Relaxed structures from a DFT study of an adlayer of TiCp on Al-terminated Al3Ti(110)

They can include metastable forms and reference structures, such as a clean host or a free molecule. Learned potentials proposed many of the starting structures, and made any amorphous part.

A slab (Al88C20H20Ti28, net moment 3.4 μB), relaxed in rev-vdW-DF2 with the first 64 atoms held:
156
Lattice="13.8447 0 0 -3.1364 13.4847 0 0 0 27.5" pbc="T T F"
Al 2.4 0.843 6
Al 9.322 0.843 6
Al 0.277 2.528 6
Al 7.2 2.528 6
Al 5.077 4.214 6
Al 11.999 4.214 6
Al 2.954 5.9 6
Al 9.877 5.9 6
Al 0.832 7.585 6
Al 7.754 7.585 6
Al -1.291 9.271 6
Al 5.631 9.271 6
Al 3.509 10.956 6
Al 10.431 10.956 6
Al 1.386 12.642 6
Al 8.309 12.642 6
Al 0 0 7.355
Ti 6.922 0 7.355
Al 4.8 1.686 7.355
Ti 11.722 1.686 7.355
Ti 2.677 3.371 7.355
Al 9.599 3.371 7.355
Al 0.554 5.057 7.355
Ti 7.477 5.057 7.355
Ti -1.568 6.742 7.355
Al 5.354 6.742 7.355
Ti 3.232 8.428 7.355
Al 10.154 8.428 7.355
Al 1.109 10.114 7.355
Ti 8.031 10.114 7.355
Ti -1.014 11.799 7.355
Al 5.909 11.799 7.355
Al 2.4 0.843 8.71
Al 9.322 0.843 8.71
Al 0.277 2.528 8.71
Al 7.2 2.528 8.71
Al 5.077 4.214 8.71
Al 11.999 4.214 8.71
Al 2.954 5.9 8.71
Al 9.877 5.9 8.71
Al 0.832 7.585 8.71
Al 7.754 7.585 8.71
Al -1.291 9.271 8.71
Al 5.631 9.271 8.71
Al 3.509 10.956 8.71
Al 10.431 10.956 8.71
Al 1.386 12.642 8.71
Al 8.309 12.642 8.71
Ti 0 0 10.066
Al 6.922 0 10.066
Ti 4.8 1.686 10.066
Al 11.722 1.686 10.066
Al 2.677 3.371 10.066
Ti 9.599 3.371 10.066
Ti 0.554 5.057 10.066
Al 7.477 5.057 10.066
Al -1.568 6.742 10.066
Ti 5.354 6.742 10.066
Al 3.232 8.428 10.066
Ti 10.154 8.428 10.066
Ti 1.109 10.114 10.066
Al 8.031 10.114 10.066
Al -1.014 11.799 10.066
Ti 5.909 11.799 10.066
Al 9.32 0.836 11.391
Al 0.289 2.542 11.399
Al 7.194 2.522 11.414
Al 12.004 4.216 11.384
Al 2.943 5.885 11.397
Al 9.881 5.906 11.396
Al 0.831 7.58 11.385
Al -1.296 9.265 11.397
Al 5.641 9.287 11.413
Al 3.515 10.96 11.39
Al 1.391 12.649 11.412
Al 8.295 12.628 11.412
Al 2.42 0.856 11.478
Al 5.069 4.192 11.478
Al 7.775 7.601 11.479
Al 10.422 10.933 11.48
Ti 7.488 5.055 12.738
Al 5.362 6.748 12.741
Ti -1.008 11.789 12.738
Al 10.705 13.476 12.742
Ti 6.92 0.002 12.785
Ti 11.728 1.682 12.788
Ti 2.682 3.367 12.765
Ti 12.274 6.744 12.781
Ti 3.237 8.423 12.787
Ti 8.034 10.111 12.775
Al 9.604 3.36 12.947
Al 1.121 10.112 12.948
Al 4.783 1.7 13.015
Al 0.572 5.043 12.972
Al 10.134 8.446 13.024
Al 5.925 11.787 12.967
Al 9.313 0.809 14.015
Al 0.294 2.483 14.045
Al 12.028 4.22 13.999
Al 3.003 5.892 14.042
Al 9.91 5.909 14.048
Al 0.832 7.557 13.999
Al 3.541 10.973 14.014
Al 7.199 2.49 14.083
Al -1.292 9.237 14.051
Al 5.634 9.232 14.077
Al 8.347 12.647 14.075
Al 1.424 12.653 14.08
Al 2.383 0.82 14.255
Al 5.097 4.235 14.253
Al 7.718 7.575 14.264
Al 10.436 10.994 14.265
Ti -0.004 0.041 15.464
Ti 7.621 4.976 15.477
Ti 5.311 6.734 15.463
Ti -0.897 11.682 15.477
H 9.866 2.96 16.011
H 1.608 9.997 16.015
H 3.054 8.687 16.243
H 11.384 1.733 16.257
C 9.258 3.641 16.599
C 0.799 10.424 16.601
H -0.088 2.914 16.742
H 10.512 5.5 16.652
H 2.506 6.096 16.74
C 3.709 7.986 16.747
H -0.701 8.758 16.661
C 12.229 1.275 16.755
C 9.571 5 16.875
C -0.443 9.792 16.881
C -0.347 1.879 16.956
C 3.443 6.608 16.953
H 7.503 2.377 17.177
C 8.001 3.344 17.184
C 0.784 11.717 17.181
H 1.602 12.434 17.171
C 4.996 8.274 17.261
H 5.481 9.247 17.266
H 8.32 12.728 17.277
C 9.139 13.443 17.27
C 0.491 0.928 17.601
C 8.496 5.549 17.626
C 4.573 6.037 17.601
C -1.235 10.705 17.629
C 7.529 4.527 17.817
C 5.532 7.07 17.793
C -0.477 11.891 17.815
C 10.441 13.226 17.797
H 1.515 1.112 17.912
H 4.651 5.001 17.915
H 8.458 6.567 18.003
H -2.232 10.497 18.008
H 6.481 6.981 18.305
H 10.766 12.33 18.309
H 6.611 4.611 18.386
H -0.78 12.765 18.379

A slab (Al88C20H20Ti28, net moment 3.4 μB), relaxed in rev-vdW-DF2 with the first 64 atoms held:
156
Lattice="13.8447 0 0 -3.1364 13.4847 0 0 0 27.5" pbc="T T F"
Al 2.4 0.843 6
Al 9.322 0.843 6
Al 0.277 2.528 6
Al 7.2 2.528 6
Al 5.077 4.214 6
Al 11.999 4.214 6
Al 2.954 5.9 6
Al 9.877 5.9 6
Al 0.832 7.585 6
Al 7.754 7.585 6
Al -1.291 9.271 6
Al 5.631 9.271 6
Al 3.509 10.956 6
Al 10.431 10.956 6
Al 1.386 12.642 6
Al 8.309 12.642 6
Al 0 0 7.355
Ti 6.922 0 7.355
Al 4.8 1.686 7.355
Ti 11.722 1.686 7.355
Ti 2.677 3.371 7.355
Al 9.599 3.371 7.355
Al 0.554 5.057 7.355
Ti 7.477 5.057 7.355
Ti -1.568 6.742 7.355
Al 5.354 6.742 7.355
Ti 3.232 8.428 7.355
Al 10.154 8.428 7.355
Al 1.109 10.114 7.355
Ti 8.031 10.114 7.355
Ti -1.014 11.799 7.355
Al 5.909 11.799 7.355
Al 2.4 0.843 8.71
Al 9.322 0.843 8.71
Al 0.277 2.528 8.71
Al 7.2 2.528 8.71
Al 5.077 4.214 8.71
Al 11.999 4.214 8.71
Al 2.954 5.9 8.71
Al 9.877 5.9 8.71
Al 0.832 7.585 8.71
Al 7.754 7.585 8.71
Al -1.291 9.271 8.71
Al 5.631 9.271 8.71
Al 3.509 10.956 8.71
Al 10.431 10.956 8.71
Al 1.386 12.642 8.71
Al 8.309 12.642 8.71
Ti 0 0 10.066
Al 6.922 0 10.066
Ti 4.8 1.686 10.066
Al 11.722 1.686 10.066
Al 2.677 3.371 10.066
Ti 9.599 3.371 10.066
Ti 0.554 5.057 10.066
Al 7.477 5.057 10.066
Al -1.568 6.742 10.066
Ti 5.354 6.742 10.066
Al 3.232 8.428 10.066
Ti 10.154 8.428 10.066
Ti 1.109 10.114 10.066
Al 8.031 10.114 10.066
Al -1.014 11.799 10.066
Ti 5.909 11.799 10.066
Al 9.32 0.837 11.386
Al 0.288 2.544 11.408
Al 7.194 2.522 11.409
Al 12.004 4.216 11.385
Al 2.943 5.886 11.402
Al 9.881 5.906 11.401
Al 0.83 7.58 11.386
Al -1.297 9.264 11.408
Al 5.642 9.286 11.409
Al 3.513 10.958 11.385
Al 1.39 12.648 11.402
Al 8.297 12.628 11.402
Al 2.421 0.857 11.48
Al 5.068 4.192 11.479
Al 7.775 7.599 11.48
Al 10.422 10.934 11.479
Al 0.006 0.002 12.741
Ti 7.487 5.051 12.738
Al 5.36 6.744 12.741
Ti -1.004 11.794 12.738
Ti 6.92 0.001 12.783
Ti 11.728 1.68 12.787
Ti 2.682 3.368 12.77
Ti 12.274 6.743 12.783
Ti 3.237 8.423 12.787
Ti 8.036 10.111 12.77
Al 4.781 1.701 13.019
Al 9.607 3.364 12.951
Al 0.573 5.043 12.969
Al 10.135 8.443 13.019
Al 1.117 10.106 12.952
Al 5.927 11.786 12.968
Al 9.318 0.809 14.005
Al 12.032 4.224 14.002
Al 0.827 7.551 14.005
Al 3.541 10.967 14.002
Al 0.288 2.487 14.066
Al 7.198 2.486 14.073
Al 3.002 5.897 14.053
Al 9.914 5.91 14.06
Al -1.293 9.228 14.073
Al 5.643 9.23 14.066
Al 8.356 12.639 14.053
Al 1.423 12.652 14.061
Al 2.371 0.825 14.265
Al 5.095 4.24 14.258
Al 7.725 7.567 14.265
Al 10.448 10.983 14.258
Ti 13.81 0.007 15.465
Ti 7.622 4.953 15.477
Ti 5.319 6.75 15.465
Ti -0.868 11.694 15.477
H 9.753 2.793 16.051
H 1.255 9.528 16.055
H 11.704 2.133 16.265
H 3.211 8.873 16.267
C 9.168 3.513 16.616
C 0.672 10.251 16.619
H 10.513 5.305 16.69
H 2.022 12.039 16.691
C 12.31 1.381 16.756
H 2.489 6.318 16.756
C 3.818 8.121 16.758
H 7.842 13.064 16.754
C 9.547 4.852 16.904
C 1.055 11.589 16.904
C 11.949 0.024 16.965
C 3.459 6.764 16.966
H 7.337 2.343 17.159
C 7.885 3.283 17.177
H -1.162 9.087 17.162
C -0.611 10.025 17.18
C -0.228 1.576 17.265
H 0.326 2.513 17.267
C 5.125 8.319 17.265
H 5.678 9.255 17.266
C 8.49 5.455 17.638
C 4.551 6.117 17.609
C -0.001 12.196 17.638
C 9.903 12.861 17.608
C 0.225 0.339 17.795
C 7.466 4.485 17.807
C 5.58 7.081 17.794
C -1.028 11.229 17.808
H 4.562 5.078 17.922
H 9.912 11.821 17.922
H 8.498 6.473 18.018
H 0.01 13.214 18.016
H 1.168 0.186 18.302
H 6.524 6.929 18.301
H 6.542 4.614 18.358
H -1.952 11.362 18.358

A slab (Al88C20H20Ti28, net moment 2.2 μB), relaxed in rev-vdW-DF2 with the first 64 atoms held:
156
Lattice="13.8447 0 0 -3.1364 13.4847 0 0 0 27.5" pbc="T T F"
Al 2.4 0.843 6
Al 9.322 0.843 6
Al 0.277 2.528 6
Al 7.2 2.528 6
Al 5.077 4.214 6
Al 11.999 4.214 6
Al 2.954 5.9 6
Al 9.877 5.9 6
Al 0.832 7.585 6
Al 7.754 7.585 6
Al -1.291 9.271 6
Al 5.631 9.271 6
Al 3.509 10.956 6
Al 10.431 10.956 6
Al 1.386 12.642 6
Al 8.309 12.642 6
Al 0 0 7.355
Ti 6.922 0 7.355
Al 4.8 1.686 7.355
Ti 11.722 1.686 7.355
Ti 2.677 3.371 7.355
Al 9.599 3.371 7.355
Al 0.554 5.057 7.355
Ti 7.477 5.057 7.355
Ti -1.568 6.742 7.355
Al 5.354 6.742 7.355
Ti 3.232 8.428 7.355
Al 10.154 8.428 7.355
Al 1.109 10.114 7.355
Ti 8.031 10.114 7.355
Ti -1.014 11.799 7.355
Al 5.909 11.799 7.355
Al 2.4 0.843 8.71
Al 9.322 0.843 8.71
Al 0.277 2.528 8.71
Al 7.2 2.528 8.71
Al 5.077 4.214 8.71
Al 11.999 4.214 8.71
Al 2.954 5.9 8.71
Al 9.877 5.9 8.71
Al 0.832 7.585 8.71
Al 7.754 7.585 8.71
Al -1.291 9.271 8.71
Al 5.631 9.271 8.71
Al 3.509 10.956 8.71
Al 10.431 10.956 8.71
Al 1.386 12.642 8.71
Al 8.309 12.642 8.71
Ti 0 0 10.066
Al 6.922 0 10.066
Ti 4.8 1.686 10.066
Al 11.722 1.686 10.066
Al 2.677 3.371 10.066
Ti 9.599 3.371 10.066
Ti 0.554 5.057 10.066
Al 7.477 5.057 10.066
Al -1.568 6.742 10.066
Ti 5.354 6.742 10.066
Al 3.232 8.428 10.066
Ti 10.154 8.428 10.066
Ti 1.109 10.114 10.066
Al 8.031 10.114 10.066
Al -1.014 11.799 10.066
Ti 5.909 11.799 10.066
Al 9.332 0.843 11.417
Al 2.414 0.86 11.427
Al 0.288 2.544 11.426
Al 7.209 2.534 11.444
Al 12.007 4.211 11.383
Al 2.942 5.89 11.399
Al 9.88 5.897 11.382
Al 0.826 7.59 11.402
Al -1.296 9.267 11.413
Al 5.642 9.286 11.404
Al 10.424 10.935 11.432
Al 3.493 10.95 11.386
Al 1.379 12.639 11.409
Al 8.302 12.623 11.423
Al 5.07 4.203 11.475
Al 7.772 7.594 11.471
Ti 6.92 0.002 12.675
Al 5.362 6.746 12.738
Al -3.127 13.483 12.701
Ti 11.737 1.663 12.817
Ti 2.692 3.372 12.762
Ti 7.492 5.053 12.752
Ti 12.266 6.726 12.775
Ti 3.239 8.425 12.779
Ti 8.025 10.109 12.764
Ti -1.018 11.815 12.823
Al 4.812 1.721 13.017
Al 9.604 3.346 12.958
Al 0.57 5.038 12.981
Al 10.141 8.441 13.011
Al 1.097 10.104 12.968
Al 5.923 11.803 13.01
Al 12.027 4.21 13.998
Al 2.997 5.9 14.046
Al 9.905 5.908 14.022
Al 0.815 7.564 14.031
Al 3.496 10.896 14.033
Al 2.375 0.842 14.11
Al 9.36 0.839 14.112
Al 0.285 2.49 14.105
Al -1.284 9.244 14.057
Al 5.633 9.226 14.061
Al 10.444 10.976 14.116
Al 1.39 12.63 14.074
Al 8.365 12.636 14.104
Al 7.221 2.505 14.185
Al 7.716 7.595 14.242
Al 5.114 4.265 14.269
Ti 3.862 13.328 15.287
Ti -3.13 13.475 15.35
Ti 7.66 5.073 15.51
Ti 5.304 6.777 15.46
H 10.039 3.215 16.194
H 2.894 8.6 16.198
H 10.639 5.851 16.438
C 9.435 3.969 16.699
C 9.712 5.368 16.748
C 3.627 7.989 16.719
H 2.59 6.008 16.85
C 3.482 6.609 17.015
H 3.231 10.789 17.022
H 5.313 9.411 17.107
C 3.509 11.835 17.113
C 4.906 8.405 17.164
H 5.75 11.771 17.175
C 4.828 12.346 17.247
H 1.517 12.865 17.232
C 2.603 12.93 17.233
C 13.2 1.064 17.349
H 12.671 2.014 17.322
H 8.398 13.048 17.31
C 9.465 13.258 17.317
C 6.505 0.627 17.442
C 0.765 0.896 17.418
C 8.23 3.743 17.404
H 10.386 11.209 17.389
C 10.513 12.288 17.364
H -1.109 12.531 17.442
C -2.096 12.988 17.423
C 7.884 0.26 17.453
H 1.501 1.695 17.453
C 8.667 5.999 17.481
H 8.733 0.921 17.605
H 6.09 1.622 17.583
H 7.75 2.787 17.558
C 4.675 6.168 17.652
H 8.616 7.06 17.709
C 5.555 7.283 17.746
C 7.757 4.991 17.887
H 4.845 5.163 18.025
H 6.528 7.306 18.222
H 6.876 5.128 18.503

A slab (Al88C20H20Ti28, net moment 1.4 μB), relaxed in rev-vdW-DF2 with the first 64 atoms held:
156
Lattice="13.8447 0 0 -3.1364 13.4847 0 0 0 27.5" pbc="T T F"
Al 2.4 0.843 6
Al 9.322 0.843 6
Al 0.277 2.528 6
Al 7.2 2.528 6
Al 5.077 4.214 6
Al 11.999 4.214 6
Al 2.954 5.9 6
Al 9.877 5.9 6
Al 0.832 7.585 6
Al 7.754 7.585 6
Al -1.291 9.271 6
Al 5.631 9.271 6
Al 3.509 10.956 6
Al 10.431 10.956 6
Al 1.386 12.642 6
Al 8.309 12.642 6
Al 0 0 7.355
Ti 6.922 0 7.355
Al 4.8 1.686 7.355
Ti 11.722 1.686 7.355
Ti 2.677 3.371 7.355
Al 9.599 3.371 7.355
Al 0.554 5.057 7.355
Ti 7.477 5.057 7.355
Ti -1.568 6.742 7.355
Al 5.354 6.742 7.355
Ti 3.232 8.428 7.355
Al 10.154 8.428 7.355
Al 1.109 10.114 7.355
Ti 8.031 10.114 7.355
Ti -1.014 11.799 7.355
Al 5.909 11.799 7.355
Al 2.4 0.843 8.71
Al 9.322 0.843 8.71
Al 0.277 2.528 8.71
Al 7.2 2.528 8.71
Al 5.077 4.214 8.71
Al 11.999 4.214 8.71
Al 2.954 5.9 8.71
Al 9.877 5.9 8.71
Al 0.832 7.585 8.71
Al 7.754 7.585 8.71
Al -1.291 9.271 8.71
Al 5.631 9.271 8.71
Al 3.509 10.956 8.71
Al 10.431 10.956 8.71
Al 1.386 12.642 8.71
Al 8.309 12.642 8.71
Ti 0 0 10.066
Al 6.922 0 10.066
Ti 4.8 1.686 10.066
Al 11.722 1.686 10.066
Al 2.677 3.371 10.066
Ti 9.599 3.371 10.066
Ti 0.554 5.057 10.066
Al 7.477 5.057 10.066
Al -1.568 6.742 10.066
Ti 5.354 6.742 10.066
Al 3.232 8.428 10.066
Ti 10.154 8.428 10.066
Ti 1.109 10.114 10.066
Al 8.031 10.114 10.066
Al -1.014 11.799 10.066
Ti 5.909 11.799 10.066
Al 2.408 0.85 11.383
Al 9.325 0.862 11.421
Al 0.264 2.511 11.422
Al 7.195 2.532 11.408
Al 5.082 4.21 11.406
Al 11.984 4.204 11.434
Al 2.972 5.908 11.419
Al 9.872 5.888 11.412
Al 0.847 7.591 11.423
Al 7.743 7.578 11.411
Al -1.277 9.269 11.445
Al 5.624 9.255 11.43
Al 3.495 10.94 11.422
Al 10.425 10.969 11.443
Al 1.391 12.65 11.397
Al 8.311 12.66 11.423
Al 0.551 5.055 12.701
Al 10.175 8.458 12.732
Ti -1.008 11.806 12.677
Al 5.901 11.797 12.7
Ti 11.723 1.683 12.756
Ti 2.659 3.372 12.812
Ti 7.473 5.052 12.756
Ti -1.559 6.748 12.848
Ti 3.229 8.428 12.753
Ti 8.026 10.127 12.841
Ti 3.786 13.468 12.818
Al 4.802 1.687 12.983
Al 9.614 3.379 13.014
Al 5.36 6.76 13.013
Al 1.09 10.077 13.022
Al 10.676 13.453 13.041
Al 2.4 0.872 14.026
Al 7.2 2.548 14.046
Al 5.095 4.22 14.042
Al 1.39 12.636 14.049
Al 9.303 0.821 14.093
Al 0.27 2.565 14.096
Al 12.039 4.214 14.122
Al 2.938 5.882 14.089
Al 9.868 5.922 14.057
Al 0.855 7.532 14.111
Al 7.786 7.59 14.057
Al 5.618 9.308 14.115
Al 3.541 10.957 14.099
Al 8.244 12.656 14.11
Al -1.325 9.254 14.201
Al 10.384 10.905 14.198
Ti -1.066 11.862 15.302
Ti 0.602 5.03 15.353
Ti 10.106 8.33 15.4
Ti 5.885 11.829 15.351
H 3.099 0.96 16.818
H 8.967 5.806 16.9
H 7.486 8.053 17.001
C -0.441 13.451 17.003
H 0.486 0.323 17.118
H 2.886 3.854 17.072
C 9.345 6.808 17.094
C 8.563 7.998 17.141
H 1.408 12.182 17.134
H 3.811 13.316 17.084
H 9.459 0.792 17.197
C 1.931 4.353 17.225
C 0.324 12.258 17.172
C 4.711 12.723 17.236
C -1.807 13.125 17.211
H 0.481 2.649 17.309
C 0.664 3.72 17.31
C 1.737 5.753 17.327
H 2.516 6.511 17.302
C 6.036 13.229 17.253
H 11.526 6.475 17.402
C 10.682 7.156 17.403
H 3.918 10.636 17.419
C 4.768 11.315 17.385
C 6.924 12.125 17.416
C -0.325 4.736 17.468
C 0.344 5.995 17.474
C 9.427 9.079 17.485
C 6.136 10.94 17.497
C -0.578 11.199 17.484
C -1.897 11.746 17.509
H 8.006 12.191 17.501
H 12.456 4.56 17.606
H -0.119 6.974 17.576
C 10.742 8.548 17.649
H 9.124 10.113 17.623
H 6.508 9.931 17.65
H -0.295 10.172 17.7
H 11.03 11.212 17.729
H 11.633 9.101 17.923

A slab (Al88C25H25Ti29, net moment 1.9 μB), relaxed in rev-vdW-DF2 with the first 64 atoms held:
167
Lattice="13.8447 0 0 -3.1364 13.4847 0 0 0 27.5" pbc="T T F"
Al 2.4 0.843 6
Al 9.322 0.843 6
Al 0.277 2.528 6
Al 7.2 2.528 6
Al 5.077 4.214 6
Al 11.999 4.214 6
Al 2.954 5.9 6
Al 9.877 5.9 6
Al 0.832 7.585 6
Al 7.754 7.585 6
Al -1.291 9.271 6
Al 5.631 9.271 6
Al 3.509 10.956 6
Al 10.431 10.956 6
Al 1.386 12.642 6
Al 8.309 12.642 6
Al 0 0 7.355
Ti 6.922 0 7.355
Al 4.8 1.686 7.355
Ti 11.722 1.686 7.355
Ti 2.677 3.371 7.355
Al 9.599 3.371 7.355
Al 0.554 5.057 7.355
Ti 7.477 5.057 7.355
Ti -1.568 6.742 7.355
Al 5.354 6.742 7.355
Ti 3.232 8.428 7.355
Al 10.154 8.428 7.355
Al 1.109 10.114 7.355
Ti 8.031 10.114 7.355
Ti -1.014 11.799 7.355
Al 5.909 11.799 7.355
Al 2.4 0.843 8.71
Al 9.322 0.843 8.71
Al 0.277 2.528 8.71
Al 7.2 2.528 8.71
Al 5.077 4.214 8.71
Al 11.999 4.214 8.71
Al 2.954 5.9 8.71
Al 9.877 5.9 8.71
Al 0.832 7.585 8.71
Al 7.754 7.585 8.71
Al -1.291 9.271 8.71
Al 5.631 9.271 8.71
Al 3.509 10.956 8.71
Al 10.431 10.956 8.71
Al 1.386 12.642 8.71
Al 8.309 12.642 8.71
Ti 0 0 10.066
Al 6.922 0 10.066
Ti 4.8 1.686 10.066
Al 11.722 1.686 10.066
Al 2.677 3.371 10.066
Ti 9.599 3.371 10.066
Ti 0.554 5.057 10.066
Al 7.477 5.057 10.066
Al -1.568 6.742 10.066
Ti 5.354 6.742 10.066
Al 3.232 8.428 10.066
Ti 10.154 8.428 10.066
Ti 1.109 10.114 10.066
Al 8.031 10.114 10.066
Al -1.014 11.799 10.066
Ti 5.909 11.799 10.066
Al 9.325 0.85 11.394
Al 0.29 2.538 11.399
Al 7.204 2.536 11.446
Al 12.003 4.213 11.377
Al 2.948 5.884 11.4
Al 9.88 5.905 11.372
Al 0.833 7.581 11.377
Al -1.295 9.266 11.372
Al 5.642 9.284 11.401
Al 3.503 10.952 11.395
Al 1.379 12.636 11.446
Al 8.297 12.628 11.402
Al 2.416 0.854 11.488
Al 5.07 4.196 11.489
Al 7.77 7.599 11.463
Al 10.421 10.937 11.464
Ti 6.918 0.004 12.677
Al 5.363 6.748 12.739
Al 10.705 13.474 12.74
Ti 11.727 1.679 12.78
Ti 2.695 3.357 12.782
Ti 7.5 5.064 12.763
Ti -1.564 6.739 12.762
Ti 3.239 8.425 12.781
Ti 8.023 10.12 12.771
Ti -1.015 11.775 12.762
Al 9.614 3.363 12.953
Al 0.584 5.033 12.963
Al 10.132 8.445 13.005
Al 1.121 10.102 12.954
Al 5.908 11.799 13
Al 4.796 1.689 13.07
Al 0.299 2.473 14.048
Al 12.048 4.224 13.983
Al 3.013 5.891 14.048
Al 9.924 5.914 14.003
Al 0.832 7.535 13.984
Al -1.294 9.222 14.003
Al 9.361 0.854 14.058
Al 5.629 9.236 14.06
Al 3.507 10.916 14.06
Al 8.343 12.652 14.06
Al 7.236 2.533 14.177
Al 7.712 7.611 14.221
Al 10.398 10.991 14.222
Al 1.391 12.606 14.178
Al 2.357 0.78 14.284
Al 5.129 4.27 14.285
Ti 3.902 13.395 15.293
Ti 13.789 0.017 15.468
Ti 7.698 5.129 15.529
Ti 5.326 6.794 15.468
Ti -1.032 11.57 15.527
H 11.452 1.916 16.122
H 2.937 8.626 16.123
H 10.292 3.579 16.267
H 10.616 6.266 16.326
H -1.483 8.476 16.339
H 1.064 9.393 16.261
C 12.198 1.365 16.685
C 9.622 4.293 16.738
C 9.745 5.713 16.681
C 3.649 8.032 16.686
C -1.136 9.449 16.691
C 0.22 9.888 16.736
H 0.041 2.828 16.85
H 2.622 6.05 16.864
C -0.346 1.825 17.016
C 3.507 6.662 17.024
H 5.317 9.481 17.046
C 12.069 0.029 17.138
C 4.92 8.472 17.13
H 8.044 12.891 17.06
H 5.832 11.874 17.181
C 8.187 0.481 17.295
H 9.103 1.068 17.305
H 3.255 11.135 17.324
C 3.618 12.16 17.305
C 4.982 12.549 17.261
C 6.85 0.976 17.361
H 6.53 2.013 17.402
C 8.657 6.277 17.407
C -1.925 10.388 17.416
C 2.832 13.35 17.368
H 1.75 13.427 17.415
C 8.474 3.987 17.496
C 0.267 11.08 17.486
H 8.503 7.34 17.57
H 10.851 10.3 17.586
C 0.336 0.767 17.679
C 4.697 6.249 17.684
H 1.159 11.632 17.745
H 8.138 2.996 17.766
C 5.568 7.372 17.752
C 10.155 13.144 17.757
C 7.873 5.207 17.907
C -1.054 11.395 17.905
H 1.343 0.827 18.081
H 4.876 5.258 18.09
H 6.53 7.416 18.248
H 10.338 12.202 18.258
H 6.997 5.285 18.541
H -1.324 12.235 18.536

A slab (Al88C25H25Ti29, net moment 4.2 μB), relaxed in rev-vdW-DF2 with the first 64 atoms held:
167
Lattice="13.8447 0 0 -3.1364 13.4847 0 0 0 27.5" pbc="T T F"
Al 2.4 0.843 6
Al 9.322 0.843 6
Al 0.277 2.528 6
Al 7.2 2.528 6
Al 5.077 4.214 6
Al 11.999 4.214 6
Al 2.954 5.9 6
Al 9.877 5.9 6
Al 0.832 7.585 6
Al 7.754 7.585 6
Al -1.291 9.271 6
Al 5.631 9.271 6
Al 3.509 10.956 6
Al 10.431 10.956 6
Al 1.386 12.642 6
Al 8.309 12.642 6
Al 0 0 7.355
Ti 6.922 0 7.355
Al 4.8 1.686 7.355
Ti 11.722 1.686 7.355
Ti 2.677 3.371 7.355
Al 9.599 3.371 7.355
Al 0.554 5.057 7.355
Ti 7.477 5.057 7.355
Ti -1.568 6.742 7.355
Al 5.354 6.742 7.355
Ti 3.232 8.428 7.355
Al 10.154 8.428 7.355
Al 1.109 10.114 7.355
Ti 8.031 10.114 7.355
Ti -1.014 11.799 7.355
Al 5.909 11.799 7.355
Al 2.4 0.843 8.71
Al 9.322 0.843 8.71
Al 0.277 2.528 8.71
Al 7.2 2.528 8.71
Al 5.077 4.214 8.71
Al 11.999 4.214 8.71
Al 2.954 5.9 8.71
Al 9.877 5.9 8.71
Al 0.832 7.585 8.71
Al 7.754 7.585 8.71
Al -1.291 9.271 8.71
Al 5.631 9.271 8.71
Al 3.509 10.956 8.71
Al 10.431 10.956 8.71
Al 1.386 12.642 8.71
Al 8.309 12.642 8.71
Ti 0 0 10.066
Al 6.922 0 10.066
Ti 4.8 1.686 10.066
Al 11.722 1.686 10.066
Al 2.677 3.371 10.066
Ti 9.599 3.371 10.066
Ti 0.554 5.057 10.066
Al 7.477 5.057 10.066
Al -1.568 6.742 10.066
Ti 5.354 6.742 10.066
Al 3.232 8.428 10.066
Ti 10.154 8.428 10.066
Ti 1.109 10.114 10.066
Al 8.031 10.114 10.066
Al -1.014 11.799 10.066
Ti 5.909 11.799 10.066
Al 9.326 0.85 11.394
Al 0.291 2.538 11.398
Al 7.205 2.535 11.446
Al 12.004 4.213 11.376
Al 2.948 5.884 11.4
Al 9.881 5.904 11.372
Al 0.834 7.581 11.376
Al -1.294 9.265 11.371
Al 5.643 9.285 11.402
Al 3.503 10.951 11.395
Al 1.381 12.636 11.447
Al 8.298 12.627 11.404
Al 2.417 0.853 11.487
Al 5.071 4.196 11.488
Al 7.771 7.598 11.464
Al 10.422 10.936 11.464
Ti 6.918 0.005 12.679
Al 5.366 6.744 12.74
Al 10.71 13.472 12.741
Ti 11.732 1.677 12.78
Ti 2.698 3.355 12.781
Ti 7.503 5.061 12.761
Ti -1.562 6.737 12.762
Ti 3.242 8.422 12.779
Ti 8.026 10.119 12.772
Ti -1.011 11.772 12.758
Al 9.616 3.36 12.952
Al 0.587 5.031 12.963
Al 10.133 8.443 13.004
Al 1.123 10.101 12.954
Al 5.91 11.8 13.004
Al 4.796 1.689 13.061
Al 0.306 2.469 14.045
Al 12.051 4.221 13.982
Al 3.017 5.887 14.049
Al 9.925 5.911 14.003
Al 0.835 7.532 13.982
Al -1.292 9.219 14.001
Al 9.376 0.856 14.061
Al 5.634 9.231 14.059
Al 3.51 10.903 14.062
Al 8.35 12.65 14.065
Al 7.238 2.521 14.178
Al 7.717 7.607 14.223
Al 10.404 10.989 14.224
Al 1.406 12.607 14.18
Al 2.367 0.775 14.282
Al 5.133 4.265 14.286
Ti 3.949 13.358 15.29
Ti 13.803 0.018 15.471
Ti 7.698 5.124 15.527
Ti 5.33 6.79 15.469
Ti -1.022 11.565 15.521
H 11.471 1.916 16.131
H 2.952 8.637 16.128
H 1.029 9.325 16.243
H 10.289 3.565 16.26
H 10.619 6.251 16.329
H -1.544 8.488 16.357
C 12.226 1.376 16.692
C 9.62 4.279 16.734
C 9.747 5.699 16.683
C 3.661 8.037 16.689
C -1.162 9.45 16.701
C 0.206 9.85 16.722
H 0.064 2.851 16.815
H 2.621 6.061 16.862
C -0.315 1.847 16.997
C 3.51 6.667 17.024
C 4.935 8.467 17.135
H 5.339 9.473 17.053
H 8.088 12.904 17.109
C 12.11 0.047 17.167
H 5.887 11.865 17.19
C 8.22 0.464 17.294
H 9.129 1.061 17.308
H 3.317 11.1 17.329
C 3.67 12.129 17.305
C 5.029 12.532 17.265
C 6.878 0.946 17.352
H 6.545 1.979 17.387
C 8.659 6.263 17.409
C -1.913 10.418 17.428
C 2.871 13.311 17.359
H 1.789 13.378 17.404
C 8.471 3.973 17.49
C 0.299 11.049 17.457
H 8.508 7.325 17.576
H 10.864 10.36 17.614
C 0.382 0.803 17.667
C 4.697 6.244 17.684
H 1.212 11.574 17.696
H 8.132 2.982 17.756
C 5.575 7.362 17.755
C 10.207 13.178 17.776
C 7.872 5.193 17.905
C -1.007 11.406 17.893
H 1.394 0.872 18.054
H 4.87 5.251 18.087
H 6.537 7.4 18.251
H 10.401 12.246 18.291
H 6.996 5.271 18.539
H -1.243 12.261 18.516
